Relaxed structures: Cmce CoGe2(110) on I-42d CuAlSe2(101)

2 cells of CoGe2(110) on 2 of CuAlSe2(101), with [001] along [010]; the film is strained by +1.9% and −0.2% in the plane and −0.5% along its normal. The learned potential PET-MAD placed the film on the substrate, for up to three pairs of terminations. DFT then relaxed up to 6 Å on each side of the interface, with the rest of the substrate held and the rest of the film rigid, and the same atoms of each slab alone.

The interface (20 Al, 20 Co, 20 Cu, 40 Ge and 40 Se atoms), relaxed in r2SCAN+rVV10:
140
Lattice="5.5753 0 0 0 12.3435 0 0 0 50.4" pbc="T T F"
Se 4.197 5.327 6.81
Se 1.409 11.499 6.81
Se 1.351 2.928 7.77
Se 4.138 9.099 7.77
Al 2.342 0.839 8.056
Al 5.13 7.01 8.056
Al 2.795 4.652 8.557
Al 0.007 10.823 8.557
Se 4.282 0.416 9.312
Se 1.495 6.588 9.312
Cu 0.175 2.303 9.752
Cu 2.963 8.474 9.752
Se 4.17 4.068 10.465
Se 1.383 10.24 10.465
Cu 5.533 5.962 11.041
Cu 2.746 12.133 11.041
Se 1.403 1.677 11.737
Se 4.191 7.849 11.737
Al 2.788 3.53 12.334
Al 0 9.701 12.334
Se 1.405 5.387 12.955
Se 4.193 11.559 12.955
Al 0 1.073 13.577
Al 2.788 7.245 13.577
Se 4.181 2.926 14.189
Se 1.394 9.098 14.189
Cu 0 4.789 14.821
Cu 2.788 10.961 14.821
Se 1.382 0.475 15.442
Se 4.17 6.646 15.442
Cu 2.788 2.333 16.064
Cu 0 8.504 16.064
Se 1.394 4.195 16.696
Se 4.181 10.367 16.696
Al 2.788 6.048 17.308
Al 0 12.22 17.308
Se 4.193 1.734 17.929
Se 1.405 7.906 17.929
Al 0 3.592 18.551
Al 2.788 9.763 18.551
Se 4.181 5.444 19.163
Se 1.394 11.616 19.163
Cu 2.788 1.135 19.795
Cu 0 7.307 19.795
Se 1.382 2.993 20.417
Se 4.17 9.165 20.417
Cu 2.788 4.851 21.038
Cu 0 11.023 21.038
Se 4.181 0.542 21.67
Se 1.394 6.714 21.67
Al 0 2.394 22.282
Al 2.788 8.566 22.282
Se 4.193 4.252 22.904
Se 1.405 10.424 22.904
Al 0 6.11 23.525
Al 2.788 12.282 23.525
Se 1.394 1.791 24.137
Se 4.181 7.962 24.137
Cu 2.788 3.654 24.769
Cu 0 9.825 24.769
Se 1.382 5.511 25.391
Se 4.17 11.683 25.391
Cu 2.814 7.344 26.03
Cu 0.06 1.149 26.053
Se 4.228 3.05 26.55
Se 1.408 9.214 26.617
Al 5.568 4.921 27.258
Al 2.821 11.039 27.266
Se 4.177 6.761 27.927
Se 1.411 0.508 27.958
Al 2.744 2.474 28.344
Al 0.042 8.609 28.491
Se 1.558 4.437 29.031
Se 4.177 10.407 29.139
Se 4.432 1.966 29.898
Cu 0.09 12.231 29.967
Cu 3.054 6.328 30.055
Se 1.169 7.977 30.457
Cu 0.195 3.652 30.812
Cu 3.079 9.321 31.102
Co 4.898 7.288 31.82
Co 4.607 1.082 31.924
Ge 3.436 5.417 32.259
Ge 0.532 11.578 32.301
Ge 0.569 5.339 32.43
Ge 3.328 11.527 32.387
Co 4.687 3.502 32.993
Co 4.714 9.678 32.97
Ge 3.07 7.984 33.132
Ge 2.913 1.967 33.201
Ge 0.114 1.483 33.943
Ge 0.168 7.708 33.951
Co 2 6.125 34.178
Co 1.981 12.298 34.218
Ge 0.578 4.157 34.819
Ge 3.357 4.205 34.823
Ge 0.61 10.332 34.764
Ge 3.386 10.373 34.835
Co 1.97 2.231 35.349
Co 2.034 8.407 35.308
Ge 3.932 0.684 35.575
Ge 3.958 6.865 35.566
Ge 1.12 0.198 36.465
Ge 1.137 6.376 36.46
Co 4.789 4.846 36.686
Co 4.799 11.007 36.683
Ge 0.617 2.872 37.277
Ge 3.404 2.89 37.257
Ge 0.617 9.044 37.277
Ge 3.404 9.062 37.257
Co 4.806 0.966 37.822
Co 4.806 7.138 37.822
Ge 2.9 5.568 38.051
Ge 2.9 11.74 38.051
Ge 0.11 5.076 38.925
Ge 0.11 11.247 38.925
Co 2.025 3.505 39.147
Co 2.025 9.677 39.147
Ge 0.623 1.536 39.747
Ge 3.394 1.557 39.723
Ge 0.623 7.708 39.747
Ge 3.394 7.729 39.723
Co 2.005 5.804 40.282
Co 2.005 11.976 40.282
Ge 3.915 4.269 40.498
Ge 3.915 10.44 40.498
Ge 1.119 3.788 41.36
Ge 1.119 9.96 41.36
Co 4.795 2.202 41.548
Co 4.795 8.374 41.548
Ge 3.421 0.274 42.212
Ge 3.421 6.446 42.212
Ge 0.638 0.304 42.321
Ge 0.638 6.476 42.321
Co 4.844 4.547 42.631
Co 4.844 10.719 42.631
Ge 3.14 3.028 43.025
Ge 3.14 9.2 43.025
Ge 0.673 2.683 43.621
Ge 0.673 8.854 43.621

The strained slab of Cmce CoGe2(110) alone (20 Co and 40 Ge atoms), relaxed in r2SCAN+rVV10:
60
Lattice="5.5753 0 0 0 12.3435 0 0 0 25.6" pbc="T T F"
Co 4.715 0.977 6.987
Co 4.715 7.149 6.987
Ge 0.582 5.301 7.355
Ge 3.3 5.322 7.383
Ge 0.582 11.473 7.355
Ge 3.3 11.493 7.383
Co 4.686 3.458 7.971
Co 4.686 9.63 7.971
Ge 2.915 1.866 8.098
Ge 2.915 8.038 8.098
Ge 0.171 1.48 8.941
Ge 0.171 7.651 8.941
Co 2.002 6.102 9.295
Co 2.002 12.274 9.295
Ge 0.59 4.154 9.782
Ge 3.364 4.165 9.828
Ge 0.59 10.326 9.782
Ge 3.364 10.337 9.828
Co 2.002 2.23 10.326
Co 2.002 8.402 10.326
Ge 3.938 0.694 10.565
Ge 3.938 6.866 10.565
Ge 1.118 0.201 11.493
Ge 1.118 6.372 11.493
Co 4.788 4.827 11.677
Co 4.788 10.998 11.677
Ge 0.613 2.864 12.279
Ge 3.4 2.883 12.259
Ge 0.613 9.036 12.279
Ge 3.4 9.055 12.259
Co 4.802 0.958 12.824
Co 4.802 7.13 12.824
Ge 2.896 5.56 13.053
Ge 2.896 11.732 13.053
Ge 0.106 5.068 13.926
Ge 0.106 11.24 13.926
Co 2.022 3.498 14.149
Co 2.022 9.669 14.149
Ge 0.619 1.528 14.749
Ge 3.391 1.55 14.725
Ge 0.619 7.7 14.749
Ge 3.391 7.721 14.725
Co 2.002 5.797 15.284
Co 2.002 11.969 15.284
Ge 3.911 4.261 15.499
Ge 3.911 10.433 15.499
Ge 1.115 3.78 16.361
Ge 1.115 9.952 16.361
Co 4.792 2.194 16.549
Co 4.792 8.366 16.549
Ge 3.417 0.266 17.214
Ge 3.417 6.438 17.214
Ge 0.634 0.296 17.323
Ge 0.634 6.468 17.323
Co 4.84 4.54 17.633
Co 4.84 10.711 17.633
Ge 3.136 3.02 18.027
Ge 3.136 9.192 18.027
Ge 0.67 2.675 18.622
Ge 0.67 8.847 18.622

The interface (20 Al, 20 Co, 20 Cu, 40 Ge and 40 Se atoms), relaxed in r2SCAN+rVV10:
140
Lattice="5.5753 0 0 0 12.3435 0 0 0 50.4" pbc="T T F"
Se 4.197 5.327 6.963
Se 1.409 11.499 6.963
Se 1.351 2.928 7.924
Se 4.138 9.099 7.924
Al 2.342 0.839 8.21
Al 5.13 7.01 8.21
Al 2.795 4.652 8.711
Al 0.007 10.823 8.711
Se 4.282 0.416 9.466
Se 1.495 6.588 9.466
Cu 0.175 2.303 9.906
Cu 2.963 8.474 9.906
Se 4.17 4.068 10.619
Se 1.383 10.24 10.619
Cu 5.533 5.962 11.195
Cu 2.746 12.133 11.195
Se 1.403 1.677 11.891
Se 4.191 7.849 11.891
Al 2.788 3.53 12.488
Al 0 9.701 12.488
Se 1.405 5.387 13.109
Se 4.193 11.559 13.109
Al 0 1.073 13.731
Al 2.788 7.245 13.731
Se 4.181 2.926 14.343
Se 1.394 9.098 14.343
Cu 0 4.789 14.975
Cu 2.788 10.961 14.975
Se 1.382 0.475 15.596
Se 4.17 6.646 15.596
Cu 2.788 2.333 16.218
Cu 0 8.504 16.218
Se 1.394 4.195 16.85
Se 4.181 10.367 16.85
Al 2.788 6.048 17.462
Al 0 12.22 17.462
Se 4.193 1.734 18.083
Se 1.405 7.906 18.083
Al 0 3.592 18.705
Al 2.788 9.763 18.705
Se 4.181 5.444 19.317
Se 1.394 11.616 19.317
Cu 2.788 1.135 19.949
Cu 0 7.307 19.949
Se 1.382 2.993 20.57
Se 4.17 9.165 20.57
Cu 2.788 4.851 21.192
Cu 0 11.023 21.192
Se 4.181 0.542 21.824
Se 1.394 6.714 21.824
Al 0 2.394 22.436
Al 2.788 8.566 22.436
Se 4.193 4.252 23.058
Se 1.405 10.424 23.058
Al 0 6.11 23.679
Al 2.788 12.282 23.679
Se 1.394 1.791 24.291
Se 4.181 7.962 24.291
Cu 2.788 3.654 24.923
Cu 0 9.825 24.923
Se 1.382 5.511 25.545
Se 4.17 11.683 25.545
Cu 2.764 7.375 26.127
Cu 0.065 1.165 26.264
Se 4.154 3.025 26.78
Se 1.42 9.252 26.757
Al 5.566 4.871 27.396
Al 2.78 11.124 27.394
Se 4.213 6.771 27.94
Se 1.377 0.517 28.225
Al 0.04 8.588 28.593
Al 2.738 2.451 28.677
Se 4.221 10.445 29.193
Se 1.431 4.4 29.266
Cu 2.881 6.224 29.818
Se 4.523 2.067 30.162
Cu 5.451 12.143 30.429
Se 1.324 7.97 30.464
Cu 2.659 9.956 30.985
Cu 5.361 4.119 31.106
Ge 3.913 6.011 31.926
Ge 3.6 11.963 32.119
Co 5.202 1.422 32.314
Co 0.043 7.582 32.435
Ge 1.255 3.255 32.919
Ge 4.119 9.348 32.93
Ge 3.91 3.317 33.006
Ge 1.248 9.588 32.951
Ge 1.62 0.599 33.425
Co 5.465 5.138 33.456
Ge 1.861 6.537 33.483
Co 5.407 11.393 33.472
Ge 4.541 7.135 34.533
Ge 4.469 1.011 34.556
Co 2.602 8.671 34.715
Co 2.565 2.478 34.811
Ge 3.989 10.652 35.322
Ge 1.246 4.471 35.353
Ge 4.024 4.483 35.377
Ge 1.224 10.669 35.366
Co 2.603 0.228 35.904
Co 2.642 6.421 35.88
Ge 0.686 1.785 36.103
Ge 0.722 7.957 36.091
Ge 3.5 2.298 37.028
Ge 3.495 8.462 36.99
Co 5.403 3.83 37.236
Co 5.379 9.986 37.21
Ge 1.214 5.769 37.799
Ge 4 5.789 37.818
Ge 1.214 11.941 37.799
Ge 4 11.961 37.818
Co 5.386 1.523 38.365
Co 5.386 7.695 38.365
Ge 1.707 3.093 38.558
Ge 1.707 9.265 38.558
Ge 4.486 3.599 39.472
Ge 4.486 9.771 39.472
Co 2.599 5.171 39.721
Co 2.599 11.342 39.721
Ge 1.203 0.925 40.275
Ge 3.976 0.922 40.253
Ge 1.203 7.097 40.275
Ge 3.976 7.094 40.253
Co 2.604 2.87 40.767
Co 2.604 9.042 40.767
Ge 0.713 4.35 41.009
Ge 0.713 10.522 41.009
Co 5.356 0.218 42.058
Ge 3.488 4.912 42.142
Co 5.356 6.39 42.058
Ge 3.488 11.083 42.142
Ge 3.934 2.058 42.698
Ge 3.934 8.23 42.698
Ge 1.286 2.057 42.783
Ge 1.286 8.229 42.783
Co 5.389 3.889 43.066
Co 5.389 10.061 43.066
Ge 1.425 5.494 43.477
Ge 1.425 11.666 43.477

The strained slab of Cmce CoGe2(110) alone (20 Co and 40 Ge atoms), relaxed in r2SCAN+rVV10:
60
Lattice="5.5753 0 0 0 12.3435 0 0 0 25.6" pbc="T T F"
Ge 3.796 6.068 7.118
Ge 3.797 12.24 7.119
Co 5.398 1.502 7.522
Co 5.398 7.674 7.522
Ge 3.97 3.353 7.841
Ge 3.97 9.525 7.841
Ge 1.253 3.356 7.902
Ge 1.253 9.528 7.902
Ge 1.735 0.556 8.475
Co 5.462 5.234 8.505
Ge 1.735 6.728 8.475
Co 5.462 11.406 8.505
Ge 4.496 1.058 9.595
Ge 4.496 7.23 9.595
Co 2.605 2.536 9.806
Co 2.605 8.708 9.806
Ge 1.255 4.499 10.349
Ge 4.017 4.493 10.325
Ge 1.255 10.671 10.349
Ge 4.017 10.665 10.324
Co 2.615 0.26 10.879
Co 2.615 6.432 10.879
Ge 0.712 1.813 11.11
Ge 0.712 7.985 11.11
Ge 3.507 2.327 12.028
Ge 3.507 8.499 12.028
Co 5.397 3.862 12.219
Co 5.397 10.034 12.219
Ge 1.219 5.796 12.798
Ge 4.006 5.816 12.817
Ge 1.219 11.968 12.798
Ge 4.006 11.987 12.817
Co 5.391 1.55 13.364
Co 5.391 7.722 13.364
Ge 1.713 3.12 13.557
Ge 1.713 9.291 13.557
Ge 4.492 3.626 14.471
Ge 4.492 9.798 14.471
Co 2.604 5.197 14.72
Co 2.604 11.369 14.72
Ge 3.981 0.949 15.252
Ge 1.209 0.952 15.274
Ge 1.209 7.123 15.274
Ge 3.981 7.12 15.252
Co 2.609 2.897 15.766
Co 2.609 9.069 15.766
Ge 0.718 4.377 16.009
Ge 0.718 10.549 16.009
Co 5.361 0.245 17.057
Ge 3.493 4.938 17.142
Co 5.361 6.417 17.057
Ge 3.493 11.11 17.142
Ge 3.94 2.085 17.698
Ge 3.94 8.257 17.698
Ge 1.292 2.084 17.782
Ge 1.292 8.255 17.782
Co 5.394 3.916 18.065
Co 5.394 10.088 18.065
Ge 1.431 5.521 18.477
Ge 1.431 11.693 18.477

The interface (20 Al, 20 Co, 20 Cu, 40 Ge and 40 Se atoms), relaxed in r2SCAN+rVV10:
140
Lattice="5.5753 0 0 0 12.3435 0 0 0 50.4" pbc="T T F"
Se 3.804 1.655 6.852
Se 1.016 7.827 6.852
Cu 5.459 0.36 7.637
Cu 2.671 6.532 7.637
Cu 5.234 2.908 8.189
Cu 2.446 9.079 8.189
Se 4.31 5.214 8.477
Se 1.522 11.385 8.477
Al 2.887 1.017 8.93
Al 0.099 7.189 8.93
Se 1.459 2.843 9.691
Se 4.247 9.015 9.691
Al 2.794 4.758 10.284
Al 0.006 10.93 10.284
Se 4.179 0.419 10.901
Se 1.391 6.59 10.901
Cu 0 2.277 11.519
Cu 2.787 8.448 11.519
Se 4.17 4.128 12.148
Se 1.382 10.3 12.148
Cu 0 5.986 12.77
Cu 2.788 12.158 12.77
Se 1.394 1.677 13.402
Se 4.181 7.849 13.402
Al 2.788 3.53 14.014
Al 0 9.701 14.014
Se 1.405 5.387 14.635
Se 4.193 11.559 14.635
Al 0 1.073 15.257
Al 2.788 7.245 15.257
Se 4.181 2.926 15.869
Se 1.394 9.098 15.869
Cu 0 4.789 16.501
Cu 2.788 10.961 16.501
Se 1.382 0.475 17.122
Se 4.17 6.646 17.122
Cu 2.788 2.333 17.744
Cu 0 8.504 17.744
Se 1.394 4.195 18.376
Se 4.181 10.367 18.376
Al 2.788 6.048 18.988
Al 0 12.22 18.988
Se 4.193 1.734 19.61
Se 1.405 7.906 19.61
Al 0 3.592 20.231
Al 2.788 9.763 20.231
Se 4.181 5.444 20.843
Se 1.394 11.616 20.843
Cu 2.788 1.135 21.475
Cu 0 7.307 21.475
Se 1.382 2.993 22.097
Se 4.17 9.165 22.097
Cu 2.788 4.851 22.718
Cu 0 11.023 22.718
Se 4.181 0.542 23.35
Se 1.394 6.714 23.35
Al 0 2.394 23.962
Al 2.788 8.566 23.962
Se 4.193 4.252 24.584
Se 1.405 10.424 24.584
Al 0 6.11 25.206
Al 2.788 12.282 25.206
Se 1.368 1.77 25.841
Se 4.226 7.992 25.799
Cu 2.793 3.615 26.427
Cu 0.009 9.883 26.478
Se 1.366 5.458 27.051
Se 4.15 11.714 27.097
Cu 2.732 7.337 27.531
Cu 5.571 1.208 27.765
Se 1.5 9.226 28.249
Se 4.129 3.067 28.347
Al 5.478 4.965 28.905
Al 2.775 11.119 28.994
Se 4.11 6.795 29.496
Se 1.379 0.633 29.659
Al 0.175 8.499 30.103
Al 2.722 2.618 30.266
Se 4.614 10.644 30.511
Se 1.309 4.716 30.828
Co 0.004 0.267 31.657
Co 5.382 6.631 31.664
Ge 4.182 2.196 32.24
Ge 1.39 8.444 32.313
Ge 1.294 2.111 32.489
Ge 4.014 8.328 32.482
Co 5.557 4.121 32.807
Co 5.329 10.246 32.825
Ge 3.753 5.644 33.119
Ge 3.893 12.042 33.25
Ge 0.812 6.183 33.841
Ge 0.957 12.168 33.815
Co 2.786 1.51 34.215
Co 2.64 7.635 34.225
Ge 4.15 3.434 34.726
Ge 1.264 9.61 34.732
Ge 1.336 3.462 34.764
Ge 4.069 9.576 34.804
Co 2.714 5.349 35.236
Co 2.708 11.52 35.276
Ge 4.721 0.731 35.529
Ge 4.636 6.916 35.514
Ge 1.867 1.232 36.419
Ge 1.839 7.373 36.453
Co 5.529 2.765 36.61
Co 5.506 8.934 36.622
Ge 1.332 4.732 37.227
Ge 4.12 4.714 37.207
Ge 1.332 10.904 37.227
Ge 4.12 10.885 37.207
Co 5.521 0.467 37.772
Co 5.521 6.638 37.772
Ge 3.616 2.036 38.001
Ge 3.616 8.208 38.001
Ge 0.826 2.529 38.875
Ge 0.826 8.7 38.875
Co 2.741 4.099 39.097
Co 2.741 10.271 39.097
Ge 4.11 6.047 39.673
Ge 1.339 6.068 39.697
Ge 1.339 12.24 39.697
Ge 4.11 12.219 39.673
Co 2.721 1.8 40.232
Co 2.721 7.971 40.232
Ge 4.631 3.336 40.448
Ge 4.631 9.507 40.448
Ge 1.834 3.816 41.309
Ge 1.834 9.988 41.309
Co 5.511 5.402 41.498
Co 5.511 11.574 41.498
Ge 4.137 1.159 42.162
Ge 4.137 7.33 42.162
Ge 1.354 1.128 42.271
Ge 1.354 7.3 42.271
Co 5.56 3.057 42.581
Co 5.56 9.229 42.581
Ge 3.856 4.576 42.975
Ge 3.856 10.748 42.975
Ge 1.389 4.922 43.571
Ge 1.389 11.093 43.571
